Relaxed structures from a DFT study of these cases:
- an O vacancy with added N near the interface of amorphous HfO2 on amorphous In3GaZn2O8
- an O vacancy near the interface of amorphous HfO2 on amorphous In3GaZn2O8

They can include metastable forms and reference structures, such as a clean host or a free molecule. Learned potentials proposed many of the starting structures, and made any amorphous part.

A periodic cell (Ga10Hf40In30NO159Zn20, charge +4, net moment 1 μB), relaxed in r2SCAN:
260
Lattice="11 0 0 0 11 0 0 0 26.6804" pbc="T T T"
O 7.881 0.982 0.027
In 1.681 9.254 0.219
O 4.332 5.761 0.345
O 5.002 0.076 0.54
Ga 0.837 4.103 0.734
O 3.417 8.278 0.749
In 9.64 1.845 0.941
O 10.486 5.391 0.917
Zn 5.01 1.961 0.964
O 0.357 7.809 1.141
O 6.966 5.308 1.441
Zn 6.889 7.427 1.447
O 7.451 9.607 1.425
O 8.833 7.314 1.657
In 9.608 9.372 1.758
In 1.875 0.977 1.916
O 0.565 2.649 1.943
In 4.788 9.509 1.902
O 0.694 10.237 1.881
Zn 7.191 0.469 1.993
O 1.921 5.111 1.968
In 3.629 6.547 2.118
O 3.508 2.26 2.304
In 8.847 5.223 2.325
O 9.18 0.402 2.448
Zn 5.861 4.145 2.433
Ga 0.691 6.479 2.415
O 6.233 2.261 2.605
O 9.07 3.157 2.78
O 5.357 7.649 2.801
O 3.133 10.55 3.011
Zn 2.956 3.866 3.224
O 2.062 7.382 3.338
O 5.839 10.702 3.356
Zn 4.496 1.049 3.506
O 4.552 5.047 3.487
In 1.522 9.316 3.648
O 10.498 5.841 3.669
O 10.241 9.068 3.881
Zn 7.662 2.379 3.962
In 10.955 3.392 3.968
O 0.601 1.202 4.209
O 7.863 5.579 4.27
In 9.815 0.086 4.439
In 9.22 7.329 4.604
In 5.736 6.538 4.664
O 1.845 3.882 4.778
O 7.911 0.631 5.001
O 7.275 8.019 4.976
In 6.583 9.88 5.074
O 4.014 1.933 5.284
O 7.057 3.058 5.715
O 9.781 3.596 5.659
O 3.755 6.895 5.668
O 1.763 9.552 5.785
Ga 8.07 4.606 5.862
O 4.592 9.7 6.039
In 1.326 0.795 6.077
N 3.437 1.308 6.184
In 2.606 5.22 6.165
O 6.22 5.457 6.4
O 9.924 7.782 6.52
Ga 3.252 8.476 6.451
O 10.402 10.975 6.537
In 7.659 1.409 6.993
Zn 5.502 3.577 6.962
Zn 0.183 9.114 6.971
O 6.921 10.34 7.162
Ga 5.027 10.886 7.368
O 5.61 1.631 7.518
O 8.773 5.199 7.515
O 1.044 5.38 7.489
In 10.587 3.89 7.619
O 3.706 4.114 7.597
O 0.98 2.06 7.76
Ga 9.208 6.93 7.943
O 9.11 2.281 8.172
Zn 6.335 6.132 8.153
O 2.748 8.085 8.174
Zn 2.642 2.63 8.424
In 10.47 0.606 8.644
O 7.622 7.521 8.74
O 0.626 9.811 8.751
O 6.337 4.098 8.855
Zn 1.518 6.643 8.925
In 7.268 9.623 9.076
O 4.569 10.45 9.066
O 10.494 7.018 9.281
O 7.276 0.779 9.588
In 2.606 9.672 9.638
Zn 5.471 1.305 9.672
In 8.115 3.557 9.695
O 9.231 9.986 9.677
O 3.966 2.467 9.763
O 10.149 4.271 9.785
In 4.428 4.512 9.75
O 5.319 6.482 9.835
O 2.67 5.69 10.251
Ga 10.582 8.785 10.255
O 10.405 1.213 10.585
O 2.214 0.358 10.721
O 1.351 8.094 10.737
Ga 9.879 5.942 10.809
In 7.055 7.082 11.016
O 6.547 9.119 10.985
In 8.511 0.586 11.239
O 8.082 5.287 11.172
In 3.809 7.167 11.2
O 1.655 3.009 11.283
O 9.184 7.694 11.321
O 8.44 2.706 11.641
In 10.618 3.056 11.596
O 3.645 9.15 11.555
In 3.368 1.828 11.713
O 5.329 0.918 11.848
Ga 5.203 10.095 11.759
Zn 0.723 0.39 11.862
O 4.147 4.15 11.983
O 10.797 9.703 12.139
In 2.074 4.803 12.164
O 10.896 5.245 12.212
O 5.481 6.796 12.56
In 1.321 8.343 12.838
Zn 8.089 4.176 12.896
O 8.004 10.705 13.008
In 9.153 8.808 13.126
O 10.799 1.552 13.204
Ga 5.052 5.107 13.246
O 2.649 6.633 13.168
O 2.668 0.996 13.545
O 5.273 9.944 13.683
O 6.439 4.074 13.785
O 10.705 7.47 13.891
O 1.273 3.934 14.016
Zn 5.893 8.062 14.043
O 7.739 7.711 14.059
Hf 6.447 0.483 14.345
O 9.273 4.417 14.415
Hf 10.978 5.551 14.427
Zn 3.406 10.383 14.378
Hf 1.313 2 14.648
Zn 9.831 0.668 14.69
O 2.258 8.793 14.672
O 4.366 5.334 14.975
O 5.191 1.942 15.077
O 0.546 0.041 15.421
O 8.155 0.371 15.432
Hf 3.15 7.015 15.364
O 10.389 2.468 15.621
Zn 8.308 6.798 15.6
O 4.894 8.041 15.672
Hf 5.82 3.903 15.765
O 1.491 5.948 15.841
O 2.462 2.385 16.242
O 5.907 10.806 16.197
O 7.457 2.747 16.346
O 9.965 5.96 16.252
O 3.149 10.732 16.301
O 7.075 5.383 16.372
Hf 9.144 3.93 16.524
Hf 1.392 9.749 16.722
Hf 4.35 1.236 16.886
O 7.627 7.957 17.059
Hf 5.806 8.966 17.243
O 4.676 3.42 17.335
O 2.509 7.873 17.274
Hf 7.804 0.915 17.364
O 10.805 8.317 17.369
O 0.118 4.105 17.56
Hf 0.661 6.455 17.684
O 9.495 10.703 17.688
Hf 2.009 3.339 17.926
O 9.282 2.13 18.169
O 5.953 1.29 18.333
O 8.602 4.673 18.29
Hf 7.055 6.061 18.363
O 5.3 7.401 18.419
Hf 9.047 8.822 18.358
O 4.496 9.934 18.533
O 7.232 10.042 18.533
O 1.315 10.682 18.486
O 3.369 1.907 18.684
O 2.178 5.207 18.704
O 0.9 2.149 19.124
Hf 10.505 0.575 19.249
O 5.967 4.848 19.35
Hf 3.601 8.171 19.403
Hf 5.244 3.024 19.461
Hf 10.075 3.697 19.461
O 10.68 5.88 19.496
O 8.334 7.201 19.498
O 1.486 7.731 19.721
O 10.022 9.493 20
Hf 2.518 0.69 20.11
Hf 5.906 10.722 20.068
O 6.837 2.457 20.502
O 4.522 1.056 20.74
O 9.823 1.951 20.683
Hf 1.529 5.792 20.652
O 3.617 6.588 20.654
O 2.718 9.715 20.742
O 8.749 4.5 20.775
O 5.083 9.05 20.915
O 0.641 0.193 21.01
O 0.508 3.995 21.031
O 4.28 3.7 21.142
Hf 9.287 6.361 21.159
Hf 0.703 9.081 21.205
O 7.35 10.685 21.393
O 2.296 1.932 21.728
O 0.1 6.989 21.876
Hf 7.489 3.487 22.007
Hf 0.314 2.141 22.09
O 8.02 7.625 22.098
Hf 4.394 5.502 22.219
O 6.408 5.207 22.384
O 2.257 5.648 22.541
Hf 3.897 9.14 22.603
Hf 4.147 2.164 22.663
Hf 8.194 9.537 22.676
O 1.953 8.566 22.825
O 10.206 9.416 22.794
O 4.201 0.037 23.118
O 8.852 5.384 23.109
O 6.188 2.363 23.265
O 8.893 2.606 23.287
O 4.785 7.375 23.28
O 4.025 4.066 23.624
O 0.595 0.677 23.723
O 0.445 3.255 23.809
Hf 7.245 6.586 23.799
Hf 1.339 6.869 23.832
O 7.243 8.641 24.27
O 8.59 10.917 24.292
Hf 9.731 4.189 24.535
O 3.211 1.843 24.562
Hf 7.498 1.721 24.7
Hf 10.499 10.252 24.685
O 10.914 5.907 24.91
O 3.711 9.201 24.867
O 6.122 0.189 24.957
O 5.737 5.808 24.997
O 2.785 6.301 25.067
O 0.573 8.497 25.226
Hf 4.113 0.121 25.252
Hf 1.177 1.899 25.263
O 8.073 3.503 25.523
O 8.36 6.28 25.528
Hf 3.854 4.341 25.592
Hf 4.469 7.383 25.581
Hf 7.289 9.847 26.04
O 10.823 0.575 26.203
O 10.623 3.13 26.201
O 9.292 9.123 26.201
O 5.346 3.189 26.276
O 2.188 3.498 26.309
Zn 6.798 4.738 26.288
Hf 10.011 7.088 26.352
O 2.358 0.312 26.49
O 5.978 8.324 26.585

A periodic cell (Ga10Hf40In30NO159Zn20, charge +4, net moment 1 μB), relaxed in r2SCAN:
260
Lattice="11 0 0 0 11 0 0 0 26.6804" pbc="T T T"
O 7.883 0.959 0.005
In 1.721 9.227 0.191
O 4.34 5.744 0.321
O 5.009 0.032 0.55
Ga 0.822 4.08 0.704
O 3.457 8.269 0.764
In 9.616 1.833 0.932
O 10.489 5.382 0.909
Zn 4.995 1.909 1.035
O 0.414 7.761 1.114
O 6.964 5.301 1.415
Zn 6.889 7.406 1.415
O 7.386 9.62 1.454
O 8.844 7.33 1.601
In 9.584 9.387 1.747
O 0.678 10.192 1.832
In 1.841 0.952 1.915
O 0.544 2.635 1.89
O 1.932 5.042 1.952
In 4.829 9.515 1.975
Zn 7.169 0.445 2.107
In 3.642 6.506 2.097
In 8.843 5.243 2.301
O 3.508 2.176 2.389
Zn 5.875 4.125 2.423
Ga 0.702 6.414 2.373
O 9.174 0.391 2.454
O 6.28 2.247 2.59
O 9.084 3.182 2.772
O 5.368 7.619 2.775
O 3.091 10.465 2.994
Zn 2.975 3.826 3.24
O 2.079 7.263 3.343
O 4.563 5.023 3.478
O 5.816 10.685 3.546
In 1.51 9.18 3.553
Zn 4.374 0.962 3.697
O 10.491 5.859 3.653
Zn 7.688 2.407 3.949
In 10.949 3.439 3.943
O 10.271 9.076 3.871
O 0.59 1.243 4.044
O 7.848 5.643 4.202
In 9.873 0.098 4.453
In 5.752 6.591 4.633
In 9.244 7.357 4.626
O 1.837 3.867 4.788
O 8.006 0.723 4.995
O 7.304 8.075 4.968
In 6.709 9.952 5.303
O 3.603 1.277 5.464
O 9.765 3.736 5.63
In 1.665 0.69 5.659
O 7.05 3.101 5.703
O 3.799 6.91 5.68
O 1.911 9.466 5.693
Ga 8.027 4.697 5.808
In 2.628 5.203 6.171
O 6.263 5.524 6.352
O 4.795 9.689 6.418
O 10.779 0.092 6.477
O 9.972 7.923 6.52
Ga 3.371 8.471 6.503
Ga 4.472 0.427 6.835
Zn 5.504 3.641 6.861
In 7.689 1.5 7
Zn 0.372 9.142 6.96
O 7.496 10.413 7.23
O 8.736 5.404 7.42
O 5.604 1.63 7.491
O 3.808 4.191 7.516
O 1.072 5.398 7.523
In 10.438 4.139 7.612
Ga 9.145 7.133 7.924
N 2.757 0.403 7.954
O 1.965 1.397 7.96
O 9.316 2.293 8.029
Zn 6.407 6.078 8.166
O 2.735 8.141 8.2
In 10.206 0.411 8.566
O 7.544 7.593 8.745
O 6.379 4.091 8.79
O 0.51 9.743 8.845
Zn 1.494 6.659 8.993
In 6.999 9.667 9.086
O 10.434 7.009 9.261
Zn 5.484 1.333 9.515
In 4.352 4.479 9.54
O 7.396 1.262 9.647
O 4.98 10.412 9.6
In 2.602 9.627 9.71
O 9.054 10.007 9.749
Zn 2.142 2.063 9.814
In 8.042 3.386 9.789
O 10.063 4.237 9.776
O 5.301 6.431 9.84
O 4.063 2.473 10.037
O 2.671 5.618 10.271
Ga 10.52 8.761 10.278
O 10.527 1.233 10.455
O 1.36 8.014 10.709
O 2.368 0.388 10.78
Ga 9.823 5.902 10.781
In 7.04 7.066 11.025
O 8.033 5.248 11.181
In 3.822 7.111 11.223
O 6.688 9.108 11.162
In 8.585 0.571 11.272
O 9.196 7.651 11.329
O 1.646 2.966 11.364
O 3.607 9.103 11.606
Ga 5.192 10.117 11.603
In 10.583 3.042 11.668
O 8.498 2.682 11.788
Zn 0.8 0.374 11.882
In 3.76 1.99 12.135
O 10.831 9.678 12.058
O 5.57 0.905 12.209
O 4.071 4.111 12.2
In 2.047 4.815 12.198
O 10.881 5.23 12.18
O 5.47 6.769 12.585
In 1.35 8.338 12.821
Zn 8.043 4.215 12.934
O 10.818 1.484 13.143
In 9.152 8.781 13.12
O 8.164 10.708 13.085
O 2.645 6.622 13.176
Ga 5.029 5.14 13.351
O 2.656 0.977 13.572
O 5.245 9.88 13.651
O 6.426 4.117 13.877
O 10.717 7.491 13.876
O 1.2 3.923 14.001
Zn 5.915 8.08 14.038
O 7.753 7.659 14.07
Hf 6.392 0.469 14.251
O 9.244 4.496 14.423
Hf 10.957 5.585 14.418
Zn 3.422 10.338 14.366
Zn 9.78 0.641 14.663
Hf 1.192 1.992 14.698
O 2.255 8.767 14.68
O 5.212 1.967 15.096
O 4.307 5.328 15.054
O 0.493 10.904 15.329
O 8.067 0.564 15.422
Hf 3.146 7.021 15.404
Zn 8.258 6.733 15.633
O 10.457 2.338 15.682
O 4.894 8.03 15.685
O 1.456 5.959 15.835
Hf 5.803 3.945 15.853
O 2.462 2.362 16.218
O 5.847 10.784 16.155
O 9.946 5.919 16.303
O 3.115 10.713 16.29
Hf 9.327 3.78 16.409
O 6.863 5.546 16.441
O 7.478 2.896 16.476
Hf 1.354 9.738 16.68
Hf 4.314 1.218 16.846
O 7.61 8.027 17.04
Hf 5.781 9.022 17.217
O 2.507 7.851 17.299
Hf 7.782 0.964 17.367
O 4.573 3.448 17.37
O 10.791 8.304 17.363
O 0.16 4.111 17.578
Hf 0.659 6.441 17.688
O 9.474 10.736 17.664
Hf 2.067 3.334 17.907
O 9.236 2.158 18.25
O 8.667 4.729 18.206
O 5.918 1.3 18.293
Hf 9.039 8.847 18.328
Hf 6.938 6.181 18.368
O 5.287 7.426 18.447
O 4.47 9.939 18.539
O 7.215 10.079 18.534
O 1.285 10.686 18.463
O 3.356 1.864 18.67
O 2.184 5.207 18.715
O 0.905 2.161 19.12
Hf 10.497 0.576 19.241
O 6.086 4.758 19.3
Hf 3.56 8.185 19.397
Hf 5.225 2.979 19.458
Hf 10.155 3.671 19.476
O 10.661 5.852 19.487
O 8.346 7.202 19.461
O 1.458 7.717 19.721
O 10.002 9.512 19.986
Hf 2.504 0.669 20.096
Hf 5.905 10.725 20.074
O 6.816 2.39 20.502
O 4.508 1.055 20.733
O 9.847 1.945 20.71
O 8.723 4.463 20.694
Hf 1.534 5.79 20.655
O 3.618 6.599 20.656
O 2.701 9.697 20.734
O 5.077 9.06 20.919
O 0.64 0.178 21.003
O 0.518 3.993 21.048
O 4.282 3.712 21.12
Hf 9.273 6.327 21.135
Hf 0.678 9.073 21.203
O 7.338 10.677 21.407
O 2.298 1.923 21.715
O 0.082 6.967 21.862
Hf 7.492 3.46 21.979
Hf 0.325 2.119 22.105
O 8.016 7.604 22.072
Hf 4.394 5.5 22.226
O 6.409 5.192 22.354
O 2.258 5.639 22.537
Hf 3.888 9.131 22.6
Hf 4.144 2.152 22.657
Hf 8.196 9.514 22.665
O 1.943 8.552 22.815
O 10.209 9.401 22.789
O 4.187 0.026 23.119
O 8.849 5.348 23.055
O 6.182 2.354 23.253
O 8.882 2.596 23.278
O 4.788 7.373 23.281
O 4.025 4.051 23.614
O 0.598 0.66 23.718
O 0.435 3.246 23.808
Hf 7.251 6.57 23.786
Hf 1.337 6.856 23.828
O 7.265 8.624 24.259
O 8.589 10.903 24.275
Hf 9.711 4.19 24.531
O 3.209 1.835 24.555
Hf 7.5 1.702 24.685
Hf 10.489 10.247 24.686
O 6.113 0.176 24.947
O 10.919 5.891 24.901
O 3.693 9.191 24.879
O 5.739 5.781 24.974
O 2.784 6.294 25.059
O 0.556 8.485 25.221
Hf 4.108 0.115 25.259
Hf 1.165 1.891 25.259
O 8.046 3.49 25.506
O 8.395 6.241 25.483
Hf 3.849 4.316 25.584
Hf 4.476 7.371 25.581
Hf 7.272 9.855 26.048
O 10.816 0.571 26.192
O 10.593 3.122 26.179
O 9.28 9.129 26.213
O 5.3 3.158 26.333
O 2.172 3.489 26.28
Zn 6.762 4.697 26.28
Hf 10.022 7.095 26.341
O 2.356 0.309 26.49
O 6.019 8.28 26.541

A periodic cell (Ga10Hf40In30NO159Zn20, charge +4, net moment 1 μB), relaxed in r2SCAN:
260
Lattice="11 0 0 0 11 0 0 0 26.6804" pbc="T T T"
In 1.719 9.242 0.263
O 4.319 5.737 0.351
O 5.036 0.018 0.527
Ga 0.823 4.089 0.718
O 3.465 8.256 0.747
In 9.607 1.839 0.918
O 10.498 5.392 0.914
Zn 4.975 1.875 1.084
O 0.412 7.759 1.119
O 6.962 5.331 1.426
Zn 6.898 7.419 1.439
O 7.385 9.633 1.483
O 8.854 7.338 1.636
In 9.599 9.389 1.781
O 0.537 2.634 1.877
O 0.68 10.181 1.91
In 1.812 0.946 1.973
O 1.917 5.006 2.04
In 4.851 9.502 1.954
Zn 7.181 0.462 2.132
In 3.64 6.511 2.127
In 8.838 5.26 2.307
O 9.204 0.401 2.435
Zn 5.839 4.127 2.366
Ga 0.717 6.44 2.394
O 3.502 2.142 2.46
O 6.352 2.288 2.492
O 9.083 3.204 2.743
O 5.369 7.605 2.79
O 3.103 10.4 2.931
Zn 2.979 3.796 3.303
O 2.089 7.295 3.342
O 4.564 4.999 3.503
O 5.766 10.749 3.518
O 10.526 5.819 3.664
In 1.548 9.226 3.715
Zn 4.191 0.841 3.798
Zn 7.67 2.438 3.913
In 10.927 3.489 3.876
O 10.273 9.081 3.91
O 0.632 1.32 4.097
O 7.929 5.594 4.281
In 9.944 0.141 4.441
In 5.795 6.54 4.644
In 9.258 7.353 4.63
O 8.014 0.713 4.887
O 1.846 3.712 4.926
O 7.303 8.049 4.872
In 6.702 9.924 5.192
O 3.377 1.19 5.538
O 7.114 3.126 5.678
O 9.883 3.627 5.685
O 3.883 6.853 5.744
O 1.872 9.246 5.788
Ga 8.171 4.636 5.883
In 1.424 1.627 5.976
In 2.652 5.219 6.196
O 4.788 9.612 6.243
O 6.354 5.527 6.419
O 10.717 0.169 6.46
O 9.916 7.861 6.541
Ga 3.347 8.416 6.549
Ga 4.423 0.346 6.713
Zn 5.564 3.634 6.848
Zn 0.255 9.225 6.849
In 7.727 1.428 6.88
O 7.509 10.347 7.091
O 5.63 1.569 7.269
O 3.868 4.208 7.501
O 1.057 5.48 7.455
O 8.819 5.213 7.564
In 10.64 3.959 7.688
O 0.985 2.195 7.944
Ga 9.17 6.99 7.933
O 9.095 2.309 8.149
Zn 6.161 6.362 8.052
O 2.862 8.047 8.319
N 3.796 10.827 8.52
In 10.387 0.588 8.554
O 7.572 7.578 8.72
O 0.471 9.733 8.765
O 6.276 3.749 8.91
Zn 1.482 6.66 8.938
In 7.228 9.733 9.002
O 4.79 10.612 9.248
Zn 5.675 1.805 9.302
O 10.431 7.017 9.3
Zn 2.052 2.044 9.521
In 4.287 4.458 9.561
O 7.206 0.811 9.662
In 8.157 3.593 9.68
In 2.336 9.575 9.724
O 10.198 4.267 9.826
O 5.316 6.371 9.782
O 9.152 10.033 9.769
O 3.969 2.408 9.874
O 2.653 5.674 10.259
Ga 10.462 8.778 10.284
O 10.467 1.226 10.521
O 2.242 0.425 10.685
Ga 9.872 5.944 10.818
O 1.261 8.024 10.772
In 7.048 7.094 10.948
O 6.434 9.097 10.867
O 8.074 5.292 11.136
In 8.542 0.599 11.247
In 3.833 7.164 11.151
O 1.677 2.96 11.265
O 9.145 7.695 11.358
O 3.63 9.175 11.459
O 8.457 2.716 11.644
In 10.607 3.04 11.646
Ga 5.218 10.08 11.809
Zn 0.755 0.394 11.91
In 3.607 1.912 11.927
O 4.105 4.089 12.058
O 10.805 9.699 12.142
O 5.442 0.878 12.238
In 2.069 4.803 12.158
O 10.904 5.257 12.214
O 5.476 6.774 12.517
Zn 8.057 4.181 12.89
In 1.289 8.317 12.87
O 7.965 10.634 12.978
O 2.655 6.637 13.14
O 10.781 1.529 13.181
In 9.132 8.812 13.167
Ga 5.036 5.104 13.252
O 2.612 0.949 13.514
O 5.228 9.811 13.707
O 6.441 4.124 13.835
O 10.674 7.472 13.92
O 1.25 3.924 13.977
O 7.744 7.653 14.086
Zn 5.899 7.977 14.083
Hf 6.377 0.461 14.26
O 9.259 4.444 14.401
Hf 10.957 5.557 14.414
Zn 3.372 10.359 14.372
Hf 1.232 2.013 14.682
O 2.262 8.752 14.68
Zn 9.842 0.675 14.766
O 4.316 5.315 14.965
O 5.216 1.963 15.105
O 0.531 10.894 15.34
O 8.088 0.558 15.371
Hf 3.143 6.994 15.378
Zn 8.266 6.728 15.646
O 10.523 2.352 15.724
O 4.886 7.992 15.716
Hf 5.803 3.949 15.817
O 1.462 5.937 15.832
O 2.488 2.367 16.216
O 5.881 10.785 16.164
O 9.939 5.895 16.294
O 3.139 10.709 16.295
O 7.483 2.884 16.437
Hf 9.329 3.768 16.413
O 6.851 5.544 16.439
Hf 1.375 9.723 16.705
Hf 4.325 1.23 16.858
O 7.61 8.025 17.044
Hf 5.779 9.016 17.231
Hf 7.777 0.956 17.345
O 2.498 7.841 17.288
O 4.601 3.458 17.36
O 10.79 8.297 17.367
O 0.162 4.123 17.592
Hf 0.667 6.436 17.693
O 9.471 10.738 17.652
Hf 2.062 3.336 17.906
O 9.227 2.162 18.235
O 8.665 4.729 18.2
O 5.931 1.306 18.293
Hf 9.041 8.846 18.334
Hf 6.942 6.177 18.372
O 5.296 7.429 18.465
O 4.476 9.943 18.544
O 7.218 10.079 18.537
O 1.292 10.685 18.469
O 3.362 1.879 18.674
O 2.191 5.204 18.719
O 0.905 2.16 19.112
Hf 10.497 0.579 19.24
O 6.091 4.766 19.319
Hf 3.573 8.19 19.424
Hf 5.232 2.987 19.465
Hf 10.152 3.678 19.479
O 10.666 5.86 19.491
O 8.348 7.204 19.465
O 1.47 7.722 19.726
O 10.009 9.519 19.983
Hf 2.507 0.679 20.106
Hf 5.912 10.73 20.085
O 6.82 2.393 20.506
O 4.511 1.06 20.734
O 9.849 1.948 20.701
O 8.72 4.471 20.69
Hf 1.537 5.793 20.664
O 3.623 6.597 20.666
O 2.704 9.707 20.743
O 5.076 9.064 20.924
O 0.639 0.185 21.005
O 0.516 3.995 21.049
O 4.288 3.714 21.129
Hf 9.276 6.331 21.146
Hf 0.684 9.078 21.212
O 7.34 10.672 21.42
O 2.296 1.93 21.722
O 0.087 6.973 21.863
Hf 7.494 3.466 21.985
Hf 0.319 2.12 22.116
O 8.019 7.604 22.082
Hf 4.397 5.503 22.243
O 6.41 5.192 22.372
O 2.258 5.642 22.546
Hf 3.898 9.134 22.621
Hf 4.145 2.158 22.668
Hf 8.205 9.513 22.68
O 1.952 8.556 22.822
O 10.221 9.398 22.797
O 4.178 0.037 23.121
O 8.85 5.349 23.056
O 6.187 2.355 23.251
O 8.897 2.597 23.269
O 4.807 7.369 23.285
O 4.033 4.053 23.627
O 0.605 0.665 23.729
O 0.442 3.249 23.815
Hf 7.248 6.572 23.803
Hf 1.346 6.864 23.844
O 7.277 8.624 24.274
O 8.609 10.901 24.274
Hf 9.715 4.194 24.535
O 3.216 1.845 24.575
Hf 7.513 1.688 24.674
Hf 10.506 10.243 24.703
O 6.122 0.171 24.926
O 10.921 5.9 24.902
O 3.726 9.191 24.869
O 5.741 5.781 25.004
O 2.794 6.296 25.063
O 0.573 8.491 25.245
Hf 4.114 0.116 25.269
Hf 1.173 1.894 25.275
O 8.04 3.485 25.495
O 8.402 6.234 25.492
Hf 3.856 4.313 25.603
Hf 4.476 7.374 25.607
Hf 7.274 9.867 26.067
O 10.83 0.567 26.204
O 10.591 3.127 26.178
O 9.282 9.131 26.232
O 2.167 3.509 26.292
Zn 6.772 4.686 26.296
Hf 10.03 7.102 26.346
O 5.281 3.165 26.396
O 2.365 0.309 26.515
O 6.028 8.284 26.561
O 7.893 0.948 26.662
